Relaxed surfaces of Ti3NbAl2 (P-3m1)

Miller indices refer to the conventional cell with roughly a = 4.5 Å, c = 5.4 Å. A slab's termination, or an adsorbate's site, needn't be the most stable one. Unless it was free, the lattice is the bulk crystal's, which may come from another functional.

A (0001) slab (6 Al, 3 Nb and 9 Ti atoms), relaxed in PBEsol with the first 6 atoms held:
18
Lattice="4.55 0 0 -2.275 3.9404 0 0 0 29.7759" pbc="T T F"
Al 2.275 1.313 12.81
Ti 0 2.627 13.023
Nb 0 0 14.256
Ti 2.275 1.313 15.49
Al 0 2.627 15.703
Ti 0 0 16.966
Al 2.275 1.313 7.446
Ti 0 2.627 7.61
Nb 0 0 8.768
Ti 2.275 1.313 10.074
Al 0 2.627 10.272
Ti 0 0 11.57
Al 2.275 1.313 18.19
Ti 0 2.627 18.482
Nb 0 0 19.711
Ti 2.275 1.313 20.825
Al 0 2.627 21.272
Ti 0 0 22.221

A (0001) slab (12 Al, 6 Nb and 18 Ti atoms), relaxed in PBEsol:
36
Lattice="4.55 0 0 0 7.8809 0 0 0 31.0388" pbc="T T F"
Ti 0 7.816 7.609
Al 2.275 1.268 8.572
Al 0 5.275 8.608
Ti 0 2.638 8.903
Ti 2.275 6.526 8.928
Nb 0 0.027 10.088
Nb 2.275 3.917 10.071
Ti 2.275 1.345 11.315
Ti 0 5.211 11.294
Al 0 2.62 11.559
Al 2.275 6.569 11.583
Ti 0 0 12.813
Ti 2.275 3.937 12.831
Al 0 5.256 14.043
Al 2.275 1.311 14.064
Ti 0 2.624 14.287
Ti 2.275 6.571 14.319
Nb 2.275 3.942 15.504
Nb 0 7.879 15.535
Ti 0 5.251 16.719
Ti 2.275 1.316 16.751
Al 0 2.629 16.975
Al 2.275 6.565 16.996
Ti 0 0.004 18.208
Ti 2.275 3.94 18.226
Al 2.275 1.321 19.48
Al 0 5.252 19.456
Ti 0 2.596 19.724
Ti 2.275 6.61 19.745
Nb 0 0.023 20.968
Nb 2.275 3.913 20.951
Ti 2.275 1.302 22.136
Ti 0 5.296 22.11
Al 2.275 6.547 22.431
Al 0 2.672 22.467
Ti 2.275 4.005 23.43

A (11-20) slab (10 Al, 5 Nb and 15 Ti atoms), relaxed in PBEsol:
30
Lattice="5.4196 0 0 0 7.8809 0 0 0 23.88" pbc="T T F"
Al 1.232 2.57 7.29
Al 4.188 5.311 7.29
Ti 0 0 7.525
Ti 3.926 2.611 7.472
Ti 1.493 5.27 7.472
Nb 2.71 0 7.552
Ti 1.483 1.336 9.647
Ti 0 3.94 9.623
Nb 2.71 3.94 9.595
Ti 3.936 6.545 9.647
Al 4.164 1.299 9.714
Al 1.256 6.582 9.714
Ti 0 0 11.94
Nb 2.71 0 11.94
Al 1.24 2.622 11.94
Ti 3.92 2.646 11.94
Ti 1.499 5.235 11.94
Al 4.18 5.259 11.94
Ti 1.483 1.336 14.233
Al 4.164 1.299 14.166
Ti 3.936 6.545 14.233
Al 1.256 6.582 14.166
Ti 0 3.94 14.257
Nb 2.71 3.94 14.285
Nb 2.71 0 16.328
Ti 0 0 16.355
Ti 3.926 2.611 16.408
Ti 1.493 5.27 16.408
Al 1.232 2.57 16.59
Al 4.188 5.311 16.59

A (10-12) slab (10 Al, 5 Nb and 15 Ti atoms), relaxed in PBEsol:
30
Lattice="4.55 0 0 0 9.5645 0 0 0 24.3039" pbc="T T F"
Al 2.275 1.238 7.29
Ti 0 6.3 7.469
Ti 0 3.017 7.778
Nb 2.275 7.916 7.833
Al 2.275 4.868 7.883
Ti 0 0.06 8.027
Ti 2.275 2.805 9.561
Al 0 7.623 9.711
Nb 0 4.625 9.801
Ti 2.275 9.389 9.979
Al 0 1.621 10.223
Ti 2.275 6.394 10.181
Al 2.275 4.342 11.807
Ti 0 9.157 11.918
Nb 2.275 1.36 12.152
Ti 0 6.142 12.152
Ti 0 3.127 12.386
Al 2.275 7.942 12.497
Al 0 1.098 14.081
Ti 2.275 5.89 14.123
Ti 2.275 2.895 14.325
Nb 0 7.659 14.503
Al 0 4.661 14.593
Ti 2.275 9.479 14.743
Ti 0 2.659 16.277
Al 2.275 7.415 16.421
Nb 2.275 4.368 16.471
Ti 0 9.267 16.525
Ti 0 5.984 16.835
Al 2.275 1.482 17.014

A (01-11) slab (10 Al, 5 Nb and 15 Ti atoms), relaxed in PBEsol with the first 12 atoms held:
30
Lattice="4.55 0 0 -2.275 6.7007 0 0 0 29.5278" pbc="T T F"
Al 2.275 4.884 12.154
Nb 2.275 0.126 12.365
Al 0 2.068 12.577
Ti 2.275 2.668 13.764
Ti 0 4.634 13.959
Ti 2.275 6.601 14.153
Al 2.275 0.5 15.341
Nb 0 2.443 15.552
Al 2.275 4.385 15.764
Ti 0 4.986 16.951
Ti 0 0.251 17.146
Ti 2.275 2.217 17.34
Ti 0 4.667 7.48
Ti 0 0.024 7.749
Ti 2.275 2.065 7.794
Al 0 2.57 9.046
Nb 2.275 4.494 9.1
Al 0 6.481 9.364
Ti 0 0.347 10.611
Ti 2.275 2.317 10.778
Ti 0 4.333 10.993
Al 0 2.767 18.58
Nb 2.275 4.706 18.686
Al 2.275 0.027 18.929
Ti 0 0.45 20.21
Ti 2.275 2.492 20.405
Ti 0 4.615 20.489
Nb 2.275 0.256 21.784
Al 2.275 4.915 21.791
Al 0 2.37 21.976

A (10-13) slab (28 Al, 14 Nb and 42 Ti atoms), relaxed in PBEsol:
84
Lattice="4.55 0 0 0 26.0088 0 0 0 26.2752" pbc="T T F"
Ti 0 0.13 7.629
Ti 2.275 16.296 7.735
Ti 0 3.186 7.765
Al 2.275 1.752 7.986
Al 0 14.887 8.017
Al 2.275 7.622 8.3
Nb 2.275 4.706 8.421
Nb 0 17.763 8.366
Al 0 20.712 8.353
Ti 2.275 19.391 8.828
Ti 0 6.362 8.866
Ti 0 9.258 9.074
Ti 2.275 22.384 9.054
Ti 0 12.517 9.29
Al 2.275 11.052 9.401
Al 0 24.069 9.426
Ti 2.275 25.499 9.391
Nb 2.275 14.18 9.764
Nb 0 1.184 9.88
Al 0 4.125 10.201
Al 2.275 17.152 10.19
Ti 2.275 2.857 10.504
Ti 0 15.862 10.457
Ti 0 18.851 10.735
Ti 2.275 5.811 10.765
Ti 2.275 8.793 10.803
Ti 0 21.839 10.872
Al 0 7.526 11.291
Nb 0 10.561 11.291
Al 2.275 20.554 11.256
Nb 2.275 23.544 11.404
Al 0 13.589 11.743
Al 2.275 0.579 11.841
Ti 2.275 12.268 11.85
Ti 0 25.211 11.982
Ti 2.275 15.285 12.344
Ti 0 2.256 12.405
Ti 0 5.241 12.633
Ti 2.275 18.29 12.627
Al 2.275 3.947 13.041
Al 0 16.994 12.961
Nb 2.275 6.97 13.138
Nb 0 19.974 13.138
Al 2.275 9.993 13.234
Al 0 22.955 13.315
Ti 0 8.699 13.642
Ti 2.275 21.659 13.649
Ti 0 11.684 13.87
Ti 2.275 24.663 13.932
Ti 0 14.738 14.293
Ti 2.275 1.672 14.425
Al 2.275 13.36 14.434
Al 0 0.351 14.532
Nb 2.275 16.405 14.871
Nb 0 3.378 14.984
Al 0 6.414 14.984
Al 2.275 19.395 15.02
Ti 0 18.11 15.403
Ti 2.275 5.147 15.472
Ti 2.275 8.129 15.51
Ti 0 21.097 15.54
Ti 2.275 11.083 15.771
Ti 0 24.087 15.819
Al 0 9.815 16.074
Al 2.275 22.796 16.086
Nb 0 12.755 16.395
Nb 2.275 25.768 16.511
Al 0 15.879 16.85
Al 2.275 2.888 16.874
Ti 2.275 14.449 16.884
Ti 0 1.423 16.986
Ti 0 4.682 17.201
Ti 2.275 17.564 17.222
Ti 0 7.577 17.41
Ti 2.275 20.557 17.447
Nb 2.275 9.233 17.854
Al 0 19.236 17.923
Nb 0 22.185 17.909
Al 2.275 6.318 17.975
Al 2.275 12.188 18.29
Al 0 25.061 18.258
Ti 0 10.754 18.511
Ti 2.275 23.653 18.54
Ti 0 13.81 18.646

A (10-10) slab (8 Al, 4 Nb and 12 Ti atoms), relaxed in PBEsol with the first 8 atoms held:
24
Lattice="4.55 0 0 0 5.4196 0 0 0 29.2282" pbc="T T F"
Ti 0 1.476 12.644
Al 0 4.157 12.644
Al 2.275 1.263 13.957
Ti 2.275 3.944 13.957
Ti 0 0 15.271
Nb 0 2.71 15.271
Ti 2.275 1.476 16.584
Al 2.275 4.157 16.584
Ti 0 0.181 7.587
Nb 0 2.542 7.654
Al 2.275 4.12 8.466
Ti 2.275 1.432 8.821
Ti 0 3.921 9.899
Al 0 1.238 10.106
Ti 2.275 5.413 11.334
Nb 2.275 2.688 11.361
Al 0 1.245 17.949
Ti 0 3.913 17.86
Ti 2.275 5.391 19.125
Nb 2.275 2.726 19.246
Al 0 4.469 20.515
Ti 0 1.811 20.593
Al 2.275 0.896 21.656
Ti 2.275 3.567 21.674

A (01-12) slab (10 Al, 5 Nb and 15 Ti atoms), relaxed in PBEsol:
30
Lattice="4.55 0 0 0 9.5645 0 0 0 24.6548" pbc="T T F"
Al 0 6.585 7.404
Ti 2.275 1.749 7.488
Nb 2.275 4.752 7.991
Ti 0 9.52 8.027
Al 0 2.948 8.155
Ti 2.275 7.61 8.299
Al 2.275 0.307 9.689
Ti 0 5.125 9.664
Ti 2.275 3.223 10.004
Nb 0 8.035 10.106
Ti 0 1.352 10.53
Al 2.275 6.131 10.532
Al 0 3.591 11.897
Ti 2.275 8.393 11.904
Nb 2.275 1.711 12.327
Ti 0 6.494 12.327
Ti 2.275 4.594 12.75
Al 0 9.396 12.758
Ti 0 2.07 14.125
Al 2.275 6.856 14.123
Nb 0 4.952 14.549
Ti 2.275 0.199 14.65
Al 2.275 3.116 14.966
Ti 0 7.863 14.991
Ti 2.275 5.377 16.356
Al 0 0.474 16.499
Ti 0 3.467 16.628
Nb 2.275 8.235 16.664
Ti 2.275 1.674 17.167
Al 0 6.403 17.251

A (10-11) slab (10 Al, 5 Nb and 15 Ti atoms), relaxed in PBEsol with the first 12 atoms held:
30
Lattice="4.55 0 0 2.275 6.7007 0 0 0 29.7782" pbc="T T F"
Ti 4.55 6.028 12.154
Nb 2.275 4.258 12.49
Ti 4.55 2.488 12.827
Al 2.275 1.543 13.764
Ti 2.275 6.45 14.084
Al 4.55 4.656 14.403
Ti 2.275 3.711 15.341
Nb 4.55 1.941 15.677
Ti 2.275 0.17 16.014
Al 2.275 5.926 16.951
Ti 4.55 4.132 17.271
Al 2.275 2.339 17.591
Al 2.275 6.277 7.548
Al 2.275 2.44 7.881
Ti 4.55 4.326 7.878
Ti 4.55 1.783 9.042
Nb 4.55 6.604 9.141
Ti 2.275 4.679 9.562
Al 4.55 3.905 10.627
Ti 2.275 2.022 10.899
Al 4.55 0.225 11.167
Ti 4.55 1.367 18.505
Nb 4.55 6.312 18.927
Ti 2.275 4.607 19.211
Al 4.55 3.576 20.04
Ti 2.275 1.803 20.481
Al 4.55 0.09 20.865
Ti 4.55 5.597 21.71
Nb 2.275 3.97 21.872
Ti 4.55 2.463 22.355

A (11-21) slab (20 Al, 10 Nb and 30 Ti atoms), relaxed in PBEsol:
60
Lattice="7.0763 0 0 1.7005 13.0919 0 0 0 25.2684" pbc="T T F"
Nb 3.866 11.679 7.746
Ti 4.382 0.18 7.935
Al 6.089 2.316 8.032
Ti 1.67 6.79 8
Al 3.427 8.847 8.012
Ti 5.75 10.369 8.464
Ti 1.441 3.825 8.579
Al 3.82 5.28 8.83
Al 8.256 11.834 8.8
Ti 1.206 0.842 8.905
Ti 5.63 7.362 9.023
Nb 3.554 2.37 9.454
Nb 7.93 8.878 9.462
Ti 5.987 4.037 9.999
Ti 3.239 10.535 10.052
Al 4.898 12.573 10.129
Al 7.641 6.062 10.193
Ti 5.566 0.993 10.506
Ti 2.943 7.564 10.511
Al 0.957 2.485 10.972
Al 5.37 9.094 11.003
Ti 2.615 4.532 11.097
Ti 7.042 11.148 11.083
Nb 5.021 6.133 11.527
Nb 2.298 12.691 11.597
Ti 2.994 1.172 12.114
Al 4.675 3.206 12.148
Ti 7.368 7.749 12.127
Al 1.973 9.757 12.214
Ti 7.079 4.732 12.63
Ti 4.386 11.302 12.638
Al 2.416 6.277 13.054
Ti 4.097 8.285 13.142
Al 6.79 12.828 13.12
Ti 6.771 1.77 13.155
Nb 2.091 3.343 13.671
Nb 6.443 9.901 13.742
Ti 4.423 4.886 14.185
Ti 1.774 11.502 14.172
Al 1.731 0.457 14.296
Al 6.095 6.94 14.265
Ti 4.198 1.949 14.762
Ti 1.446 8.47 14.757
Al 6.566 3.461 15.139
Al 3.823 9.972 15.076
Ti 1.149 5.499 15.216
Ti 5.478 11.997 15.269
Nb 6.21 0.572 15.815
Nb 3.534 7.156 15.806
Ti 5.835 8.671 16.246
Ti 1.482 2.1 16.363
Al 7.645 10.754 16.438
Al 3.209 4.2 16.469
Ti 2.948 12.209 16.69
Ti 5.714 5.665 16.804
Al 3.675 0.626 17.236
Ti 5.382 2.762 17.333
Al 0.962 7.187 17.256
Ti 2.718 9.244 17.268
Nb 7.599 4.355 17.523

A (02-21) slab (24 Al, 12 Nb and 36 Ti atoms), relaxed in PBEsol:
72
Lattice="9.1 0 0 -2.275 11.5332 0 0 0 25.8899" pbc="T T F"
Ti -0.003 0.41 7.759
Al -0.017 7.165 7.844
Al 4.574 7.207 7.794
Ti 2.154 2.214 8.275
Ti 6.939 2.188 8.283
Nb 6.842 9.08 8.437
Ti -0.027 4.427 8.48
Nb 2.267 8.926 8.49
Ti 4.584 4.484 8.564
Al 4.53 10.929 8.843
Al 0.032 10.963 8.842
Ti 2.293 6.496 9.161
Ti 6.81 6.511 9.207
Al 4.543 2 9.447
Al 0.005 2.124 9.794
Ti 0.009 8.531 10.032
Ti 4.542 8.479 10.027
Nb 2.264 3.949 10.17
Nb 6.839 3.946 10.173
Ti 2.273 10.921 10.321
Ti 6.834 10.93 10.328
Al 0.002 5.849 10.745
Al 4.548 5.818 10.84
Ti 6.787 1.347 11.056
Ti 2.32 1.352 11.066
Al 2.272 8.442 11.316
Al 6.828 8.446 11.338
Ti 4.554 3.303 11.812
Ti -0.013 3.475 11.973
Nb 4.547 10.325 12.012
Nb 0 10.379 12.083
Ti 6.849 5.812 12.248
Ti 2.251 5.866 12.247
Al 0.034 0.76 12.636
Al 4.525 0.669 12.691
Ti 0 7.797 12.939
Ti 4.55 7.775 12.951
Al 2.3 3.37 13.199
Al 6.791 3.279 13.254
Ti 2.299 9.706 13.643
Ti 6.801 9.76 13.642
Nb 4.55 5.193 13.807
Ti 6.838 0.564 13.917
Nb 0.003 5.247 13.878
Ti 2.271 0.736 14.078
Al 2.278 7.13 14.573
Al 6.822 7.126 14.552
Ti 0.038 2.692 14.834
Ti 4.505 2.687 14.824
Al 0.002 9.754 15.049
Al 4.548 9.723 15.145
Ti 6.816 4.642 15.562
Ti 2.277 4.651 15.569
Nb -0.014 0.092 15.717
Nb 4.561 0.09 15.72
Ti 4.541 7.041 15.858
Ti 0.008 7.093 15.863
Al 6.82 1.915 16.096
Al 2.282 2.039 16.443
Ti 2.257 9.076 16.729
Ti 6.84 9.061 16.683
Al 0.02 4.643 17.047
Al 4.518 4.609 17.048
Ti -0.034 11.088 17.326
Nb 2.283 6.646 17.399
Ti 4.577 11.146 17.41
Nb 6.808 6.492 17.453
Ti 4.672 1.825 17.615
Ti -0.114 1.851 17.607
Al 4.567 8.407 18.046
Ti 6.828 3.628 18.131
Al -0.024 8.365 18.096
